Relaxed point defects in Ca3Ga2In4As6 (C2/m)

Each is one defect in a periodic cell, named by the atoms that it adds and removes. Nearby atoms may have rearranged, and its site needn't be the most stable one. Unless it was free, the lattice is the bulk crystal's, which may come from another functional.

One interstitial In atom (As24Ca12Ga8In17, charge -2, atomic moments summing to 0.5 μB), loosely relaxed in r2SCAN:
61
Lattice="5.957 -6.1845 -8.6996 5.957 6.1845 -8.6996 8.329 -6.1845 8.6935" pbc="T T T"
In 10.718 -2.037 -11.732
As 11.833 -4.234 -10.63
As 8.26 -1.981 -10.645
As 8.249 1.899 -10.618
As 11.89 0.005 -10.399
Ca 9.507 -4.146 -8.753
Ca 16.763 -4.134 -8.789
Ca 13.044 -2.14 -8.7
Ca 9.398 -0.064 -8.656
As 7.006 -4.125 -7.243
As 7.133 4.081 -7.073
As 10.755 -6.188 -7.03
As 17.69 -6.213 -6.873
As 14.483 -4.266 -6.926
As 10.761 -1.995 -6.888
As 10.721 1.895 -6.882
As 7.057 -0.163 -6.797
In 12.08 -4.111 -5.881
In 4.742 -4.129 -5.79
In 15.476 -2.065 -5.753
In 8.258 2.012 -5.795
In 4.749 4.089 -5.795
In 8.429 -2.528 -5.673
Ga 4.834 -0.043 -5.666
Ga 11.854 -0.032 -5.663
Ga 15.472 -6.243 -5.65
In 7.095 -6.167 -5.27
Ga 9.724 -5.285 -4.75
In 11.222 -7.288 -3.431
Ga 15.426 -6.216 -3.112
In 11.865 -4.096 -3.074
Ga 4.744 -0.011 -3.127
Ga 11.901 0.058 -3.132
In 4.75 -4.145 -3.012
In 8.286 -2.076 -2.982
In 15.448 -2.107 -3.019
In 8.328 2.075 -3.045
Ga 8.279 -6.234 -2.678
As 12.97 -10.378 -2.008
As 12.983 -1.942 -1.968
As 13.179 -6.135 -1.931
As 5.847 -1.959 -1.887
As 2.516 -0.048 -1.935
As 9.643 -0.004 -1.948
As 9.431 -8.255 -1.68
As 9.446 -4.171 -1.706
Ca 14.14 -8.279 -0.233
Ca 14.257 -0.026 -0.193
Ca 7.197 -0.015 -0.079
Ca 10.679 -6.201 0.029
Ca 14.252 -4.174 -0.033
Ca 3.573 -2.093 -0.001
Ca 10.731 -2.097 -0.029
Ca 7.09 -4.073 0.051
As 8.148 -6.218 1.841
As 8.451 -2.006 1.814
As 11.941 -8.125 1.855
As 11.963 -4.299 1.852
In 5.999 -2.158 2.889
In 9.531 -4.187 2.965
In 9.444 -4.167 5.694

One interstitial Ga atom (As24Ca12Ga9In16, charge +1), loosely relaxed in r2SCAN:
61
Lattice="5.957 -6.1845 -8.6996 5.957 6.1845 -8.6996 8.329 -6.1845 8.6935" pbc="T T T"
Ga 12.042 0.014 -13.233
In 10.656 -2.159 -11.672
As 11.866 -4.257 -10.589
As 8.251 -1.956 -10.588
As 12.044 0.01 -10.573
As 8.243 1.941 -10.595
Ca 9.536 -4.082 -8.723
Ca 16.673 -4.087 -8.728
Ca 13.111 -2.133 -8.716
Ca 9.479 -0.006 -8.7
As 10.631 -6.199 -6.885
As 17.697 -6.188 -6.87
As 7.209 -4.208 -6.888
As 14.36 -4.23 -6.855
As 10.785 -1.953 -6.868
As 6.991 0 -6.871
As 10.778 1.933 -6.877
As 7.218 4.198 -6.891
In 11.913 -8.275 -5.751
In 4.705 -4.059 -5.778
In 8.337 -2.047 -5.769
In 8.337 2.038 -5.766
In 4.708 4.062 -5.784
Ga 8.428 -6.204 -5.735
Ga 15.474 -6.192 -5.659
In 11.914 -4.123 -5.749
In 15.452 -2.038 -5.743
Ga 11.91 -0.007 -5.663
Ga 4.778 -0.008 -5.638
Ga 8.478 -6.182 -3.05
Ga 15.462 -6.189 -3.124
Ga 4.75 0.004 -3.098
Ga 11.897 0.001 -3.114
In 11.935 -8.251 -3.021
In 11.938 -4.113 -3.02
In 4.698 -3.999 -2.972
In 8.338 -2.032 -3.039
In 15.472 -2.04 -3.008
In 8.344 2.053 -3.034
As 13.031 -10.429 -1.895
As 9.487 -8.163 -1.889
As 13.235 -6.186 -1.907
As 9.484 -4.192 -1.901
As 5.911 -1.912 -1.877
As 13.033 -1.94 -1.891
As 2.532 -0.003 -1.876
As 9.664 0.006 -1.903
Ca 10.69 -6.168 -0.071
Ca 14.263 -8.285 -0.038
Ca 14.266 -4.089 -0.044
Ca 7.156 -4.049 -0.014
Ca 3.579 -2.118 -0.032
Ca 10.709 -2.085 -0.041
Ca 7.194 0.006 -0.012
As 11.936 -8.088 1.83
As 8.174 -6.185 1.808
As 11.944 -4.284 1.835
As 8.403 -1.963 1.843
In 9.502 -4.154 2.957
In 9.516 -4.149 5.693
Ca 8.342 -6.185 8.655

One interstitial Ga atom (As24Ca12Ga9In16, charge +3), relaxed in r2SCAN:
61
Lattice="5.957 -6.1845 -8.6996 5.957 6.1845 -8.6996 8.329 -6.1845 8.6935" pbc="T T T"
In 10.65 -2.028 -14.45
In 10.776 -2.039 -11.722
As 11.903 -4.213 -10.6
As 8.299 -1.928 -10.617
As 8.295 1.926 -10.627
As 11.998 -0.001 -10.501
Ca 9.707 -3.748 -8.785
Ca 16.624 -4.041 -8.702
Ca 13.147 -2.09 -8.688
Ca 9.508 0 -8.704
Ga 8.318 -6.198 -8.113
As 10.448 -6.186 -6.785
As 17.589 -6.187 -6.817
As 7.263 -4.345 -6.771
As 14.319 -4.249 -6.828
As 10.824 -1.89 -6.82
As 6.997 0 -6.849
As 10.821 1.891 -6.828
As 7.257 4.329 -6.756
In 4.698 -4.164 -5.754
In 11.886 -4.071 -5.742
In 15.486 -2.066 -5.725
In 8.381 -2.022 -5.75
In 8.388 2.01 -5.737
Ga 15.377 -6.193 -5.599
Ga 4.776 0 -5.612
Ga 12.007 0.003 -5.614
Ga 8.339 -6.193 -5.272
Ga 15.452 -6.184 -3.091
Ga 4.859 0.005 -3.081
Ga 11.92 0.004 -3.102
In 11.885 -8.187 -3.017
In 11.89 -4.184 -3.012
In 4.824 -4.147 -3.027
In 8.382 -2.089 -3.018
In 15.454 -2.09 -2.991
In 8.376 2.086 -3.001
Ga 8.317 -6.184 -2.823
As 13 -10.371 -1.91
As 13.236 -6.189 -1.879
As 5.956 -1.967 -1.917
As 13 -1.997 -1.918
As 2.551 -0.001 -1.927
As 9.684 -0.005 -1.939
As 9.494 -8.156 -1.827
As 9.494 -4.212 -1.828
Ca 14.275 -8.279 -0.051
Ca 14.273 -4.099 -0.054
Ca 3.754 -2.445 -0.12
Ca 7.203 -0.003 -0.056
Ca 10.747 -6.183 0.014
Ca 7.187 -4.097 0.01
Ca 10.661 -2.145 -0.008
Ca 13.804 -0.004 -0.036
As 8.237 -6.186 1.844
As 11.991 -8.136 1.878
As 11.987 -4.234 1.87
As 8.362 -1.949 1.878
In 9.531 -4.132 2.984
In 5.925 -2.115 2.95
In 9.495 -4.09 5.719

One interstitial Ga atom (As24Ca12Ga9In16, charge -1), relaxed in r2SCAN:
61
Lattice="5.957 -6.1845 -8.6996 5.957 6.1845 -8.6996 8.329 -6.1845 8.6935" pbc="T T T"
In 10.736 -1.983 -14.416
Ga 12.391 0.01 -12.971
In 10.585 -2.098 -11.633
As 11.835 -4.238 -10.606
As 8.16 -1.958 -10.585
As 8.158 1.956 -10.589
As 11.866 0.013 -10.475
Ca 9.525 -4.071 -8.759
Ca 16.659 -4.093 -8.742
Ca 13.077 -2.091 -8.749
Ca 9.423 -0.006 -8.703
As 10.687 -6.209 -7.047
As 7.191 -4.187 -6.991
As 7.196 4.17 -6.983
As 17.662 -6.182 -6.869
As 14.322 -4.225 -6.868
As 10.758 -1.968 -6.866
As 10.747 1.931 -6.876
As 6.977 -0.004 -6.819
Ga 8.431 -6.2 -5.86
In 11.881 -8.256 -5.752
In 8.313 -2.083 -5.751
In 15.447 -2.057 -5.751
Ga 15.428 -6.183 -5.665
In 4.783 -4.196 -5.719
In 11.874 -4.167 -5.74
Ga 11.881 -0.014 -5.661
In 8.315 2.069 -5.743
Ga 4.74 -0.005 -5.627
Ga 9.727 -6.177 -3.556
Ga 15.412 -6.181 -3.126
Ga 4.733 0.009 -3.097
Ga 11.861 0.007 -3.115
In 11.878 -8.248 -2.997
In 11.885 -4.114 -2.984
In 8.335 -2.102 -3.011
In 15.428 -2.024 -3.018
In 8.338 2.113 -3.002
In 4.63 -4.062 -2.938
As 13.015 -10.448 -1.901
As 13.215 -6.181 -1.877
As 5.878 -1.93 -1.903
As 13.012 -1.91 -1.901
As 2.507 -0.001 -1.889
As 9.622 0.001 -1.929
As 9.469 -8.188 -1.78
As 9.462 -4.17 -1.787
Ca 3.567 -2.128 -0.068
Ca 7.188 0.005 -0.082
Ca 14.213 -8.283 -0.007
Ca 10.662 -6.175 0.003
Ca 7.117 -4.083 -0.044
Ca 14.231 -4.099 -0.005
Ca 10.701 -2.094 -0.037
Ca 14.26 -0.012 -0.019
As 8.158 -6.18 1.834
As 8.379 -1.948 1.836
As 11.948 -8.14 1.887
As 11.955 -4.224 1.889
In 9.497 -4.125 2.95
In 9.473 -4.158 5.684

One interstitial Ga atom (As24Ca12Ga9In16, charge -3), loosely relaxed in r2SCAN:
61
Lattice="5.957 -6.1845 -8.6996 5.957 6.1845 -8.6996 8.329 -6.1845 8.6935" pbc="T T T"
In 11.762 -1.941 -11.95
In 14.378 -4.052 -11.675
As 8.382 -1.932 -10.664
As 8.331 1.911 -10.651
As 11.927 -4.248 -10.535
As 11.985 0.06 -10.161
Ca 9.517 -3.973 -8.886
Ca 16.733 -4.167 -8.588
Ca 13.118 -2.166 -8.593
Ca 9.437 -0.032 -8.643
As 10.649 -6.125 -7.226
As 7.095 -4.066 -7.191
As 7.092 4.031 -7.23
As 6.938 -0.11 -6.868
As 17.775 -6.17 -6.788
As 14.326 -4.278 -6.78
As 10.755 -1.976 -6.816
As 10.705 1.949 -6.81
Ga 8.268 -6.046 -6.264
In 11.815 -4.229 -5.773
In 8.206 2 -5.77
In 4.751 4.072 -5.758
In 4.881 -4.165 -5.695
In 8.295 -2.138 -5.748
In 15.489 -2.1 -5.726
Ga 11.878 0.009 -5.652
Ga 15.461 -6.265 -5.633
Ga 4.783 -0.041 -5.579
In 10.637 -8.113 -5.379
Ga 8.231 -7.45 -4.345
Ga 15.545 -6.249 -3.119
Ga 11.894 -0.025 -3.13
In 11.938 -8.287 -2.998
In 11.811 -4.159 -3.02
In 8.378 -2.101 -2.977
In 15.488 -2.086 -3.002
Ga 4.805 0.01 -3.043
In 4.895 -4.227 -2.941
Ga 8.423 -6.065 -2.423
As 13.219 -6.178 -1.972
As 13.003 -1.99 -1.957
As 13.05 -10.475 -1.927
As 5.935 -1.978 -1.886
As 2.535 -0.022 -1.906
As 9.714 -0.045 -1.883
As 9.571 -4.053 -1.554
As 9.6 -8.275 -1.459
Ca 14.257 -8.242 -0.256
Ca 14.231 -4.164 -0.176
Ca 3.574 -2.177 -0.096
Ca 14.271 -0.056 -0.128
Ca 7.254 -0.049 -0.04
Ca 10.755 -6.234 0.111
Ca 7.156 -3.979 0.208
Ca 10.759 -2.057 0.19
As 12.012 -8.186 1.94
As 8.192 -6.208 1.906
As 11.983 -4.312 1.875
As 8.346 -1.949 1.938
In 9.499 -4.097 2.969
In 9.588 -4.084 5.698

One interstitial Ga atom (As24Ca12Ga9In16, charge +2, atomic moments summing to 0.6 μB), relaxed in r2SCAN:
61
Lattice="5.957 -6.1845 -8.6996 5.957 6.1845 -8.6996 8.329 -6.1845 8.6935" pbc="T T T"
In 10.669 -2.046 -14.434
In 10.768 -2.036 -11.709
As 11.91 -4.215 -10.613
As 8.29 -1.93 -10.612
As 8.287 1.927 -10.617
As 12.01 -0.001 -10.492
Ca 9.687 -3.779 -8.795
Ca 16.634 -4.041 -8.688
Ca 13.138 -2.096 -8.684
Ca 9.509 -0.003 -8.704
Ga 8.263 -6.191 -8.167
As 7.035 0.004 -6.886
As 10.448 -6.192 -6.834
As 17.603 -6.185 -6.79
As 7.237 -4.268 -6.791
As 14.311 -4.249 -6.835
As 10.805 -1.908 -6.821
As 10.805 1.903 -6.831
As 7.241 4.265 -6.771
In 11.867 -8.284 -5.745
In 4.719 -4.146 -5.733
In 11.867 -4.097 -5.746
In 15.476 -2.069 -5.721
In 8.355 -2.014 -5.718
Ga 4.819 -0.004 -5.661
In 8.369 2.007 -5.71
Ga 15.379 -6.191 -5.604
Ga 11.973 0 -5.621
Ga 8.317 -6.182 -5.333
Ga 15.448 -6.184 -3.088
Ga 4.895 0.005 -3.143
Ga 11.913 0.002 -3.094
In 11.895 -8.195 -3.005
In 11.896 -4.183 -3.005
In 4.815 -4.146 -3.008
In 8.399 -2.068 -2.988
In 15.475 -2.076 -2.99
In 8.401 2.075 -2.979
Ga 8.312 -6.179 -2.856
As 2.632 -0.005 -2.02
As 13.013 -10.383 -1.908
As 13.24 -6.189 -1.861
As 5.958 -1.961 -1.913
As 13.012 -1.991 -1.918
As 9.699 -0.001 -1.874
As 9.495 -8.143 -1.82
As 9.494 -4.219 -1.823
Ca 3.729 -2.413 -0.118
Ca 7.176 -0.002 -0.052
Ca 14.292 -8.302 -0.025
Ca 10.743 -6.183 0.022
Ca 7.181 -4.092 0.015
Ca 14.285 -4.081 -0.029
Ca 10.672 -2.145 0.008
Ca 13.805 -0.011 0.004
As 11.983 -8.139 1.873
As 8.221 -6.188 1.855
As 11.98 -4.235 1.868
As 8.356 -1.948 1.874
In 9.521 -4.131 2.987
In 9.518 -4.11 5.72

One interstitial As atom (As25Ca12Ga8In16, charge +1), relaxed in r2SCAN:
61
Lattice="5.957 -6.1845 -8.6996 5.957 6.1845 -8.6996 8.329 -6.1845 8.6935" pbc="T T T"
In 10.789 -2.041 -14.422
In 10.838 -1.988 -11.68
As 11.887 -4.227 -10.607
As 8.324 -1.943 -10.604
As 8.284 1.936 -10.603
As 11.803 0.069 -10.203
Ca 9.568 -4.05 -8.79
Ca 16.737 -4.14 -8.683
Ca 13.112 -2.135 -8.662
Ca 9.393 -0.001 -8.577
As 10.787 -6.199 -7.097
As 7.185 4.111 -7.065
As 7.259 -4.287 -6.885
As 14.382 -4.239 -6.858
As 17.763 -6.189 -6.831
As 10.793 -1.978 -6.84
As 6.975 -0.073 -6.825
As 10.771 1.956 -6.814
Ga 8.554 -6.299 -6.171
In 11.922 -4.156 -5.76
In 11.894 -8.236 -5.739
In 4.833 -4.183 -5.709
In 8.362 -2.118 -5.731
In 15.509 -2.083 -5.718
Ga 11.944 -0.014 -5.668
In 8.326 1.992 -5.746
Ga 15.509 -6.191 -5.634
Ga 4.766 -0.039 -5.61
As 8.189 -7.557 -4.092
Ga 15.517 -6.194 -3.105
Ga 4.757 -0.012 -3.076
Ga 11.943 -0.029 -3.138
In 11.989 -8.241 -3.02
In 11.908 -4.193 -3.026
In 4.773 -4.117 -2.976
In 15.477 -2.072 -2.992
In 8.365 -2.036 -3.006
In 8.365 1.915 -2.997
Ga 8.034 -5.857 -2.466
As 13.051 -10.439 -1.922
As 9.508 -8.113 -1.938
As 13.271 -6.209 -1.89
As 5.937 -1.954 -1.9
As 13.007 -1.996 -1.923
As 9.756 -0.062 -1.859
As 2.531 -0.014 -1.867
As 9.517 -4.117 -1.737
Ca 14.306 -8.331 -0.071
Ca 14.266 -4.127 -0.088
Ca 3.616 -2.166 -0.11
Ca 7.267 -0.015 -0.1
Ca 14.284 -0.03 -0.101
Ca 10.779 -6.181 0.051
Ca 7.149 -4.002 0.133
Ca 10.778 -2.099 0.108
As 8.242 -6.204 1.843
As 12.003 -8.187 1.86
As 12.012 -4.239 1.901
As 8.417 -1.948 1.894
In 9.544 -4.142 2.981
In 9.57 -4.122 5.704

One interstitial As atom (As25Ca12Ga8In16, charge -1), relaxed in r2SCAN:
61
Lattice="5.957 -6.1845 -8.6996 5.957 6.1845 -8.6996 8.329 -6.1845 8.6935" pbc="T T T"
In 10.872 -2.062 -14.462
In 14.337 -4.046 -11.674
In 10.963 -1.964 -11.734
As 11.888 -4.208 -10.576
As 8.362 -1.939 -10.632
As 8.311 1.908 -10.643
As 11.94 0.021 -10.22
Ca 9.536 -4.028 -8.831
Ca 16.73 -4.173 -8.558
Ca 13.079 -2.167 -8.578
Ca 9.442 -0.004 -8.603
As 7.131 4.064 -7.281
As 10.685 -6.177 -7.17
As 7.145 -4.155 -7.09
As 17.757 -6.217 -6.782
As 14.324 -4.284 -6.786
As 10.746 -1.982 -6.811
As 6.99 -0.027 -6.835
As 10.751 1.964 -6.826
Ga 8.308 -6.189 -6.345
In 11.825 -4.207 -5.753
In 11.711 -8.174 -5.695
In 4.854 -4.194 -5.695
In 8.291 -2.11 -5.739
In 15.493 -2.101 -5.725
In 8.311 2.13 -5.729
Ga 15.465 -6.229 -5.612
Ga 4.798 -0.017 -5.595
Ga 11.896 -0.003 -5.646
As 8.275 -7.322 -4.343
Ga 15.507 -6.223 -3.105
Ga 4.779 0.016 -3.068
Ga 11.883 -0.014 -3.122
In 11.743 -8.243 -2.964
In 4.861 -4.201 -2.958
In 11.837 -4.185 -3.016
In 8.369 -2.093 -2.99
In 15.472 -2.086 -3.003
Ga 8.36 -6.166 -2.355
As 12.983 -1.994 -1.951
As 12.998 -10.421 -1.941
As 13.205 -6.225 -1.945
As 5.928 -1.971 -1.903
As 2.516 -0.01 -1.907
As 9.693 -0.035 -1.877
As 9.53 -4.134 -1.642
As 9.546 -8.279 -1.43
Ca 14.23 -4.173 -0.174
Ca 14.241 -0.023 -0.165
Ca 14.265 -8.269 -0.148
Ca 3.594 -2.169 -0.138
Ca 7.229 -0.009 -0.113
Ca 10.769 -6.208 0.139
Ca 7.14 -4.027 0.123
Ca 10.743 -2.088 0.131
As 12.029 -8.185 1.942
As 8.202 -6.204 1.89
As 12 -4.246 1.907
As 8.322 -1.949 1.926
In 9.517 -4.123 2.983
In 9.531 -4.098 5.705

One interstitial As atom (As25Ca12Ga8In16, charge -3), loosely relaxed in r2SCAN:
61
Lattice="5.957 -6.1845 -8.6996 5.957 6.1845 -8.6996 8.329 -6.1845 8.6935" pbc="T T T"
In 11.997 -1.803 -12.02
As 11.941 -4.166 -10.617
As 8.335 -1.963 -10.617
As 8.258 1.922 -10.64
As 11.858 0.041 -10.152
Ca 9.543 -4.002 -8.876
Ca 9.378 -0.021 -8.665
Ca 16.728 -4.256 -8.569
Ca 13.12 -2.135 -8.633
As 7.113 4.019 -7.23
As 10.649 -6.188 -7.127
As 7.162 -4.212 -7.063
As 14.297 -4.293 -6.763
As 10.744 -1.978 -6.848
As 6.971 -0.025 -6.829
As 10.745 1.945 -6.836
As 17.736 -6.246 -6.743
Ga 8.254 -6.311 -6.218
In 11.757 -8.204 -5.695
In 4.841 -4.186 -5.688
In 11.786 -4.198 -5.726
In 8.301 -2.12 -5.739
In 15.485 -2.106 -5.728
In 8.305 2.104 -5.695
In 4.793 4.048 -5.724
Ga 15.436 -6.234 -5.566
Ga 4.79 -0.042 -5.576
Ga 11.868 -0.024 -5.638
As 8.554 -7.154 -4.005
Ga 7.709 -5.03 -3.168
Ga 15.49 -6.276 -3.051
Ga 11.865 -0.055 -3.099
Ga 4.804 0.057 -3.057
In 15.49 -10.265 -2.962
In 11.767 -4.188 -2.972
In 8.301 -2.252 -2.987
In 15.469 -2.082 -3.002
In 11.74 -8.313 -2.939
In 4.859 -4.186 -2.947
In 8.513 1.984 -2.911
As 13.009 -10.485 -1.924
As 13.165 -6.245 -1.949
As 13.001 -2.005 -1.941
As 5.879 -1.924 -1.871
As 9.687 -0.15 -1.86
As 2.531 -0.006 -1.912
As 9.572 -8.415 -1.455
As 9.588 -4.136 -1.497
Ca 14.263 -8.301 -0.155
Ca 14.196 -4.186 -0.184
Ca 3.568 -2.175 -0.118
Ca 14.274 -0.052 -0.13
Ca 7.211 -0.008 -0.101
Ca 10.706 -6.285 0.047
Ca 7.159 -4.054 0.084
Ca 10.761 -2.115 0.157
As 12.012 -8.183 1.925
As 8.177 -6.214 1.905
As 11.964 -4.303 1.921
As 8.325 -1.96 1.929
In 9.487 -4.15 3.011

Ca in place of one In atom (As24Ca13Ga8In15, charge -3), relaxed in r2SCAN:
60
Lattice="5.957 -6.1845 -8.6996 5.957 6.1845 -8.6996 8.329 -6.1845 8.6935" pbc="T T T"
In 10.72 -2.086 -14.411
In 10.761 -2.06 -11.665
As 8.279 -1.955 -10.602
As 12.077 0.011 -10.581
As 8.294 1.953 -10.609
As 11.875 -4.224 -10.526
Ca 9.526 -4.121 -8.77
Ca 9.566 0.011 -8.785
Ca 13.086 -6.181 -8.657
Ca 16.688 -4.086 -8.659
Ca 13.172 -2.088 -8.735
As 10.867 -1.992 -7.059
As 7.149 -4.291 -7.025
As 6.985 0.092 -7.031
As 10.752 1.94 -6.866
As 7.181 4.204 -6.852
As 10.556 -6.171 -6.833
As 17.732 -6.172 -6.776
As 14.338 -4.236 -6.799
Ca 8.333 -2.043 -5.801
In 11.86 -8.25 -5.746
In 4.829 -4.099 -5.73
In 11.849 -4.088 -5.745
In 15.474 -2.052 -5.722
Ga 11.803 -0.072 -5.653
Ga 4.813 0.002 -5.655
In 8.289 2.014 -5.743
Ga 15.468 -6.181 -5.611
Ga 8.254 -6.145 -5.647
Ga 15.485 -6.18 -3.093
Ga 8.42 -6.105 -3.065
Ga 4.89 -0.058 -3.066
Ga 11.856 -0.002 -3.078
In 11.908 -8.27 -3.006
In 4.828 -4.078 -2.968
In 11.835 -4.1 -2.979
In 15.474 -2.048 -2.984
In 8.363 2.04 -2.969
In 8.309 -2.082 -2.87
As 13.043 -10.424 -1.871
As 9.499 -8.136 -1.86
As 13.213 -6.177 -1.936
As 13.014 -1.949 -1.866
As 2.557 -0.023 -1.895
As 9.511 -4.225 -1.659
As 9.657 0.036 -1.739
As 5.857 -1.987 -1.643
Ca 14.267 -8.262 -0.069
Ca 14.247 -4.067 -0.087
Ca 10.714 -6.206 0.043
Ca 7.145 -4.107 0.044
Ca 14.268 -0.047 -0.045
Ca 3.525 -2.096 0.057
Ca 10.708 -2.06 0.052
As 11.958 -8.148 1.84
As 11.955 -4.233 1.832
As 8.167 -6.187 1.899
As 8.381 -1.943 1.902
In 9.527 -4.136 2.965
In 9.532 -4.157 5.708

Ca in place of one As atom (As23Ca13Ga8In16, charge +1), loosely relaxed in r2SCAN:
60
Lattice="5.957 -6.1845 -8.6996 5.957 6.1845 -8.6996 8.329 -6.1845 8.6935" pbc="T T T"
In 10.74 -2.063 -14.433
In 10.706 -2.078 -11.68
As 8.255 -1.947 -10.597
As 8.261 1.946 -10.595
As 11.847 -4.255 -10.518
As 11.837 -0.004 -10.343
Ca 5.967 -6.179 -8.681
Ca 16.719 -4.072 -8.748
Ca 9.466 -3.982 -8.716
Ca 13.13 -2.128 -8.719
Ca 9.429 0.001 -8.63
As 7.072 -4.115 -7.002
As 7.149 4.185 -6.967
As 17.76 -6.18 -6.858
As 14.43 -4.223 -6.849
As 10.781 -2.013 -6.843
As 7.003 0.006 -6.843
As 10.779 2.002 -6.823
In 11.969 -7.952 -6.056
Ga 8.339 -6.08 -6
In 11.991 -4.233 -5.854
In 8.298 -2.081 -5.752
Ga 15.545 -6.203 -5.665
In 4.741 -4.109 -5.727
In 15.5 -2.011 -5.717
Ga 11.932 0.026 -5.667
In 8.303 2.094 -5.737
Ga 4.781 0.005 -5.63
Ca 10.364 -6.229 -4.045
In 12.072 -8.51 -3.21
Ga 7.791 -6.196 -3.127
Ga 15.453 -6.184 -3.125
Ga 4.795 0.001 -3.075
Ga 11.897 -0.002 -3.144
In 4.753 -4.119 -2.978
In 12.02 -3.945 -3.02
In 8.333 -2.085 -3.013
In 15.564 -2.017 -2.984
In 8.33 2.067 -2.997
As 13.161 -6.204 -2.019
As 13.083 -10.496 -1.908
As 9.526 -8.163 -1.928
As 9.491 -4.243 -1.921
As 13.094 -1.879 -1.926
As 9.688 -0.015 -1.931
As 5.904 -1.944 -1.842
As 2.613 -0.007 -1.773
Ca 14.224 -8.23 -0.093
Ca 14.255 -4.133 -0.061
Ca 7.349 -0.027 -0.09
Ca 10.698 -6.204 -0.032
Ca 7.173 -4.07 0.002
Ca 3.548 -2.215 -0.018
Ca 10.777 -2.112 -0.039
As 8.19 -6.191 1.84
As 8.531 -2.001 1.825
As 11.963 -8.112 1.862
As 11.986 -4.248 1.857
In 9.56 -4.181 2.979
In 9.598 -4.181 5.717

Ca in place of one As atom (As23Ca13Ga8In16, charge -1), loosely relaxed in r2SCAN:
60
Lattice="5.957 -6.1845 -8.6996 5.957 6.1845 -8.6996 8.329 -6.1845 8.6935" pbc="T T T"
In 10.676 -2.013 -14.457
In 10.713 -1.965 -11.707
As 11.834 -4.16 -10.596
As 8.249 -1.875 -10.575
As 8.306 2.023 -10.641
As 11.905 0.081 -10.458
Ca 13.083 -6.14 -8.756
Ca 9.602 -3.899 -8.753
Ca 16.663 -4.087 -8.661
Ca 13.073 -2.025 -8.675
Ca 9.474 0.078 -8.668
As 10.613 -6.057 -7.013
As 7.091 4.253 -6.984
As 17.596 -6.194 -6.831
As 14.342 -4.183 -6.824
As 10.828 -1.814 -6.815
As 6.988 0.001 -6.793
As 10.731 2.034 -6.823
In 5.063 -4.166 -6.113
In 8.224 -2.362 -6.114
In 11.849 -8.126 -5.768
Ca 7.939 -5.489 -5.797
In 11.877 -4.057 -5.777
In 8.246 2.112 -5.764
In 15.474 -2.003 -5.717
Ga 11.925 0.094 -5.656
Ga 15.426 -6.157 -5.628
Ga 4.731 0.023 -5.619
Ga 9.251 -7.791 -4.496
In 4.774 -4.08 -3.259
In 8.283 -2.049 -3.266
Ga 15.445 -6.099 -3.09
Ga 4.714 0.041 -3.058
Ga 11.874 0.063 -3.124
In 15.462 -10.234 -2.996
In 11.944 -8.181 -2.972
In 11.826 -4.105 -3.023
In 15.451 -1.978 -2.977
In 8.312 2.065 -2.969
Ga 8.243 -6.071 -2.788
As 5.88 -1.93 -1.955
As 9.627 -0.012 -1.971
As 13.015 -10.363 -1.872
As 13.212 -6.121 -1.862
As 12.968 -1.92 -1.932
As 9.443 -4.099 -1.774
As 2.455 0.109 -1.805
As 9.498 -8.158 -1.701
Ca 3.546 -2.032 -0.053
Ca 14.095 -0.016 -0.063
Ca 14.249 -8.235 0.003
Ca 10.7 -6.123 0.037
Ca 7.08 -4.004 -0.017
Ca 14.257 -4.042 -0.048
Ca 10.661 -2.063 0.002
As 8.193 -6.11 1.849
As 11.947 -8.107 1.887
As 11.945 -4.202 1.875
As 8.345 -1.906 1.869
In 9.499 -4.071 2.966

Ca in place of one As atom (As23Ca13Ga8In16, charge -3, atomic moments summing to 0.9 μB), relaxed in r2SCAN:
60
Lattice="5.957 -6.1845 -8.6996 5.957 6.1845 -8.6996 8.329 -6.1845 8.6935" pbc="T T T"
In 10.882 -2.006 -11.753
In 14.394 -4.047 -11.684
As 8.326 -1.871 -10.752
As 8.329 1.874 -10.758
As 11.946 -4.206 -10.571
As 11.98 0 -10.335
Ca 9.603 -3.607 -8.921
Ca 13.034 -6.192 -8.565
Ca 16.672 -4.136 -8.573
Ca 13.153 -2.146 -8.581
Ca 9.468 0.008 -8.608
As 7.154 -4.015 -7.278
As 7.166 4.006 -7.269
Ca 8.996 -6.179 -7.231
As 17.787 -6.176 -6.76
As 10.785 -1.893 -6.823
As 7.014 -0.007 -6.803
As 10.788 1.91 -6.815
As 14.294 -4.213 -6.722
In 11.403 -4.508 -6.077
In 11.402 -7.855 -6.045
In 4.959 -4.107 -5.804
In 8.335 -2.15 -5.764
In 8.331 2.138 -5.759
In 4.955 4.119 -5.803
Ga 15.444 -6.18 -5.685
In 15.496 -2.07 -5.647
Ga 4.819 0.008 -5.576
Ga 11.88 0.006 -5.605
Ga 9.412 -6.247 -4.611
In 11.868 -8.27 -3.272
In 11.887 -4.101 -3.286
Ga 15.411 -6.186 -3.205
In 4.936 -4.177 -3.057
Ga 11.901 0.004 -3.062
In 8.432 -2.154 -2.991
Ga 4.839 0.008 -3.028
In 15.511 -1.983 -2.897
Ga 8.38 -6.164 -2.479
As 13.167 -6.183 -2.034
As 13.004 -10.394 -1.895
As 5.991 -1.976 -1.876
As 13.003 -1.957 -1.889
As 9.653 -0.009 -1.867
As 9.604 -8.243 -1.598
As 9.614 -4.116 -1.59
As 2.715 -0.007 -1.624
Ca 14.207 -8.186 -0.18
Ca 14.21 -4.192 -0.169
Ca 3.646 -2.572 -0.238
Ca 14.157 0 -0.065
Ca 10.746 -6.185 0.094
Ca 7.211 -4.033 0.128
Ca 10.733 -2.05 0.138
As 12.002 -8.117 1.947
As 8.212 -6.186 1.931
As 12.008 -4.244 1.935
As 8.356 -1.963 1.963
In 9.536 -4.117 3.04
In 9.552 -4.196 5.8
